Relaxed surfaces of CdO3K4 (Imm2)

Miller indices refer to the conventional cell with roughly a = 4.2 Å, b = 13.1 Å, c = 6.1 Å. A slab's termination, or an adsorbate's site, needn't be the most stable one. Unless it was free, the lattice is the bulk crystal's, which may come from another functional.

A (101) slab (4 Cd, 16 K and 12 O atoms), relaxed in r2SCAN+rVV10 with the first 11 atoms held:
32
Lattice="7.3033 0 0 -3.6517 6.6451 0 0 0 28.9095" pbc="T T F"
O 3.247 0 12.332
K 3.879 2.492 12.742
K 0.227 4.153 12.742
K -0.79 1.514 14.455
K 2.861 5.131 14.455
Cd 3.168 0 14.654
O 4.083 1.947 15.249
O 0.432 4.698 15.249
O 1.078 0 15.669
K 1.709 2.492 16.08
K -1.942 4.153 16.08
K 3.061 -0.001 7.931
Cd 0.036 0 8.572
O 1.16 1.754 8.683
O -2.493 4.889 8.683
O 5.29 0 9.119
K -1.389 2.636 9.064
K 2.261 4.008 9.063
K 1.402 1.605 11.198
K -2.25 5.041 11.197
Cd 5.373 0 11.354
O -1.057 1.973 11.939
O 2.594 4.672 11.939
K 4.354 1.608 17.726
K 0.701 5.039 17.726
Cd 0.8 0 17.872
O 1.892 1.883 18.751
O -1.759 4.764 18.752
O 6.108 0 18.854
K -0.445 2.356 19.714
K 3.207 4.289 19.713
K 2.825 0.001 20.256
